Relaxed structures: P63/mmc InSe(0001) on F-43m BeTe(110)

10 cells of InSe(0001) on 6 of BeTe(110), with [1-100] along [1-1-2]; the film is strained by −0.9% and −2.9% in the plane and +1.3% along its normal. The learned potential PET-MAD placed the film on the substrate, for up to three pairs of terminations. DFT then relaxed up to 6 Å on each side of the interface, with the rest of the substrate held and the rest of the film rigid, and the same atoms of each slab alone.

The interface (60 Be, 60 In, 60 Se and 60 Te atoms), relaxed in r2SCAN+rVV10:
240
Lattice="3.9915 5.6448 0 -15.966 11.2897 0 0 0 57.6" pbc="T T F"
Te 0.005 1.301 6.688
Te -7.978 6.946 6.688
Te -3.986 6.946 6.688
Te 0.005 6.946 6.688
Te -11.969 12.591 6.688
Te -7.978 12.591 6.688
Be -1.99 2.413 7.329
Be -9.974 8.058 7.329
Be -5.982 8.058 7.329
Be -1.99 8.058 7.329
Be -13.965 13.702 7.329
Be -9.974 13.702 7.329
Be 0.002 0.013 8.77
Be -7.981 5.658 8.77
Be -3.989 5.658 8.77
Be 0.002 5.658 8.77
Be -11.972 11.303 8.77
Be -7.981 11.303 8.77
Te -5.985 4.237 8.852
Te -1.993 4.237 8.852
Te 1.998 4.237 8.852
Te -13.968 9.882 8.852
Te -9.976 9.882 8.852
Te -5.985 9.882 8.852
Te 0.002 1.399 10.816
Be -1.994 2.812 10.843
Te -7.981 7.044 10.816
Te -3.989 7.044 10.816
Te 0.002 7.044 10.816
Be -9.977 8.457 10.843
Be -5.985 8.457 10.843
Be -1.994 8.457 10.843
Te -11.972 12.689 10.816
Te -7.981 12.689 10.816
Be -13.968 14.102 10.843
Be -9.977 14.102 10.843
Be 0 0 12.813
Te -5.987 4.234 12.813
Te -1.996 4.234 12.813
Te 1.996 4.234 12.813
Be -7.983 5.645 12.813
Be -3.991 5.645 12.813
Be 0 5.645 12.813
Te -13.97 9.879 12.813
Te -9.979 9.879 12.813
Te -5.987 9.879 12.813
Be -11.974 11.29 12.813
Be -7.983 11.29 12.813
Te 0 1.411 14.809
Be -1.996 2.822 14.809
Be 1.996 2.822 14.809
Te -7.983 7.056 14.809
Te -3.991 7.056 14.809
Te 0 7.056 14.809
Be -9.979 8.467 14.809
Be -5.987 8.467 14.809
Be -1.996 8.467 14.809
Te -11.974 12.701 14.809
Te -7.983 12.701 14.809
Be -9.979 14.112 14.809
Be 0 0 16.805
Te -5.987 4.234 16.805
Te -1.996 4.234 16.805
Te 1.996 4.234 16.805
Be -7.983 5.645 16.805
Be -3.991 5.645 16.805
Be 0 5.645 16.805
Te -13.97 9.879 16.805
Te -9.979 9.879 16.805
Te -5.987 9.879 16.805
Be -11.974 11.29 16.805
Be -7.983 11.29 16.805
Te 0 1.411 18.8
Be -1.996 2.822 18.8
Be 1.996 2.822 18.8
Te -7.983 7.056 18.8
Te -3.991 7.056 18.8
Te 0 7.056 18.8
Be -9.979 8.467 18.8
Be -5.987 8.467 18.8
Be -1.996 8.467 18.8
Te -11.974 12.701 18.8
Te -7.983 12.701 18.8
Be -9.979 14.112 18.8
Te -1.998 4.222 20.801
Te 1.993 4.221 20.799
Be -3.994 5.637 20.774
Be -0.001 5.635 20.774
Be 3.985 5.639 20.775
Te -9.982 9.865 20.792
Te -5.985 9.869 20.795
Te -1.995 9.866 20.792
Be -11.979 11.281 20.774
Be -7.986 11.278 20.772
Be -3.99 11.281 20.773
Te -9.984 15.514 20.79
Te -0.01 1.422 22.767
Be 1.989 2.833 22.848
Te -7.977 7.063 22.765
Te -3.995 7.054 22.773
Te -0.003 7.051 22.773
Be -9.988 8.463 22.824
Be -5.985 8.486 22.842
Be -1.996 8.469 22.825
Te -11.983 12.695 22.774
Te -7.998 12.697 22.77
Be -9.994 14.121 22.826
Be -2.006 2.837 22.85
Be -3.99 5.235 24.297
Be -0.009 5.235 24.301
Be -11.983 10.87 24.293
Be -7.997 10.874 24.29
Be -3.981 10.885 24.278
Be -12.001 16.535 24.279
Te -2.001 4.122 24.941
Te 1.986 4.12 24.933
Te -9.988 9.736 24.906
Te -5.98 9.793 24.913
Te -1.99 9.754 24.901
Te -10.005 15.423 24.892
Se 0.297 7.963 28.346
Se -12.838 13.056 28.349
Se -0.083 4.022 28.391
Se 3.522 5.723 28.363
Se -3.3 6.277 28.351
Se -6.502 8.515 28.416
Se -2.922 10.231 28.429
Se -9.661 10.816 28.423
Se -6.075 12.49 28.354
Se -9.243 14.744 28.43
In -1.425 2.15 29.672
In 2.2 3.848 29.671
In -4.607 4.401 29.673
In -1.026 6.11 29.676
In -7.831 6.668 29.725
In -4.224 8.334 29.705
In -10.962 8.917 29.706
In -7.378 10.634 29.698
In -14.167 11.209 29.685
In -10.597 12.893 29.717
In -1.419 2.155 32.473
In 2.178 3.849 32.471
In -4.607 4.413 32.472
In -1.02 6.107 32.475
In -7.808 6.673 32.495
In -4.211 8.362 32.487
In -10.994 8.928 32.486
In -7.402 10.625 32.482
In -14.191 11.191 32.478
In -10.602 12.883 32.493
Se -0.098 4.023 33.786
Se 3.494 5.717 33.786
Se -3.291 6.281 33.786
Se 0.301 7.975 33.786
Se -6.485 8.539 33.786
Se -2.892 10.233 33.786
Se -9.678 10.797 33.786
Se -6.085 12.491 33.786
Se -12.871 13.055 33.786
Se -9.279 14.749 33.786
Se -1.417 2.158 36.942
Se 2.176 3.852 36.942
Se -4.61 4.416 36.942
Se -1.018 6.11 36.942
Se -7.803 6.674 36.942
Se -4.211 8.368 36.942
Se -10.996 8.932 36.942
Se -7.404 10.626 36.942
Se -14.19 11.19 36.942
Se -10.597 12.883 36.942
In -0.096 4.025 38.25
In 3.497 5.719 38.25
In -3.289 6.283 38.25
In 0.304 7.977 38.25
In -6.482 8.541 38.25
In -2.89 10.235 38.25
In -9.675 10.799 38.25
In -6.083 12.492 38.25
In -12.868 13.057 38.25
In -9.276 14.75 38.25
In -0.1 4.024 41.041
In 3.492 5.718 41.041
In -3.293 6.282 41.041
In 0.299 7.976 41.041
In -6.487 8.54 41.041
In -2.894 10.234 41.041
In -9.68 10.798 41.041
In -6.087 12.492 41.041
In -12.873 13.056 41.041
In -9.281 14.749 41.041
Se -1.42 2.156 42.349
Se 2.172 3.85 42.349
Se -4.613 4.414 42.349
Se -1.021 6.107 42.349
Se -7.806 6.672 42.349
Se -4.214 8.366 42.349
Se -11 8.93 42.349
Se -7.407 10.623 42.349
Se -14.193 11.188 42.349
Se -10.6 12.881 42.349
Se -0.101 4.02 45.506
Se 3.491 5.714 45.506
Se -3.294 6.278 45.506
Se 0.298 7.971 45.506
Se -6.487 8.536 45.506
Se -2.895 10.229 45.506
Se -9.68 10.794 45.506
Se -6.088 12.487 45.506
Se -12.874 13.052 45.506
Se -9.281 14.745 45.506
In -1.422 2.153 46.815
In 2.171 3.846 46.815
In -4.615 4.411 46.815
In -1.023 6.104 46.815
In -7.808 6.669 46.815
In -4.216 8.362 46.815
In -11.001 8.927 46.815
In -7.409 10.62 46.815
In -14.194 11.185 46.815
In -10.602 12.878 46.815
In -1.42 2.151 49.603
In 2.172 3.845 49.603
In -4.613 4.41 49.603
In -1.021 6.103 49.603
In -7.806 6.667 49.603
In -4.214 8.361 49.603
In -11 8.925 49.603
In -7.407 10.619 49.603
In -14.193 11.183 49.603
In -10.6 12.877 49.603
Se -0.099 4.019 50.912
Se 3.494 5.712 50.912
Se -3.292 6.277 50.912
Se 0.3 7.97 50.912
Se -6.485 8.534 50.912
Se -2.893 10.228 50.912
Se -9.678 10.793 50.912
Se -6.086 12.486 50.912
Se -12.871 13.05 50.912
Se -9.279 14.744 50.912

The strained slab of P63/mmc InSe(0001) alone (60 In and 60 Se atoms), relaxed in r2SCAN+rVV10:
120
Lattice="3.9915 5.6448 0 -15.966 11.2897 0 0 0 35.84" pbc="T T F"
Se -0.09 4.019 6.655
Se 3.501 5.712 6.656
Se -3.283 6.277 6.657
Se 0.311 7.969 6.655
Se -6.476 8.535 6.657
Se -2.883 10.23 6.657
Se -9.671 10.793 6.658
Se -6.078 12.487 6.657
Se -12.864 13.052 6.657
Se -9.272 14.745 6.657
In -1.409 2.151 7.966
In 2.18 3.846 7.966
In -4.603 4.409 7.966
In -1.011 6.102 7.966
In -7.798 6.668 7.967
In -4.204 8.362 7.966
In -10.991 8.926 7.967
In -7.399 10.62 7.967
In -14.186 11.185 7.966
In -10.593 12.878 7.966
In -1.417 2.156 10.755
In 2.175 3.85 10.755
In -4.61 4.414 10.754
In -1.018 6.108 10.754
In -7.804 6.672 10.755
In -4.212 8.366 10.755
In -10.997 8.93 10.755
In -7.404 10.624 10.755
In -14.19 11.188 10.755
In -10.598 12.882 10.754
Se -0.098 4.023 12.059
Se 3.494 5.717 12.059
Se -3.291 6.281 12.059
Se 0.301 7.975 12.059
Se -6.485 8.539 12.059
Se -2.892 10.233 12.059
Se -9.678 10.797 12.059
Se -6.085 12.491 12.059
Se -12.871 13.055 12.059
Se -9.279 14.749 12.059
Se -1.417 2.158 15.215
Se 2.176 3.852 15.215
Se -4.61 4.416 15.215
Se -1.018 6.11 15.215
Se -7.803 6.674 15.215
Se -4.211 8.368 15.215
Se -10.996 8.932 15.215
Se -7.404 10.626 15.215
Se -14.19 11.19 15.215
Se -10.597 12.883 15.215
In -0.096 4.025 16.524
In 3.497 5.719 16.524
In -3.289 6.283 16.524
In 0.304 7.977 16.524
In -6.482 8.541 16.524
In -2.89 10.235 16.524
In -9.675 10.799 16.524
In -6.083 12.492 16.524
In -12.868 13.057 16.524
In -9.276 14.75 16.524
In -0.1 4.024 19.314
In 3.492 5.718 19.314
In -3.293 6.282 19.314
In 0.299 7.976 19.314
In -6.487 8.54 19.314
In -2.894 10.234 19.314
In -9.68 10.798 19.314
In -6.087 12.492 19.314
In -12.873 13.056 19.314
In -9.281 14.749 19.314
Se -1.42 2.156 20.622
Se 2.172 3.85 20.622
Se -4.613 4.414 20.622
Se -1.021 6.107 20.622
Se -7.806 6.672 20.622
Se -4.214 8.366 20.622
Se -11 8.93 20.622
Se -7.407 10.623 20.622
Se -14.193 11.188 20.622
Se -10.6 12.881 20.622
Se -0.101 4.02 23.779
Se 3.491 5.714 23.779
Se -3.294 6.278 23.779
Se 0.298 7.971 23.779
Se -6.487 8.536 23.779
Se -2.895 10.229 23.779
Se -9.68 10.794 23.779
Se -6.088 12.487 23.779
Se -12.874 13.052 23.779
Se -9.281 14.745 23.779
In -1.422 2.153 25.088
In 2.171 3.846 25.088
In -4.615 4.411 25.088
In -1.023 6.104 25.088
In -7.808 6.669 25.088
In -4.216 8.362 25.088
In -11.001 8.927 25.088
In -7.409 10.62 25.088
In -14.194 11.185 25.088
In -10.602 12.878 25.088
In -1.42 2.151 27.876
In 2.172 3.845 27.876
In -4.613 4.41 27.876
In -1.021 6.103 27.876
In -7.806 6.667 27.876
In -4.214 8.361 27.876
In -11 8.925 27.876
In -7.407 10.619 27.876
In -14.193 11.183 27.876
In -10.6 12.877 27.876
Se -0.099 4.019 29.185
Se 3.494 5.712 29.185
Se -3.292 6.277 29.185
Se 0.3 7.97 29.185
Se -6.485 8.534 29.185
Se -2.893 10.228 29.185
Se -9.678 10.793 29.185
Se -6.086 12.486 29.185
Se -12.871 13.05 29.185
Se -9.279 14.744 29.185
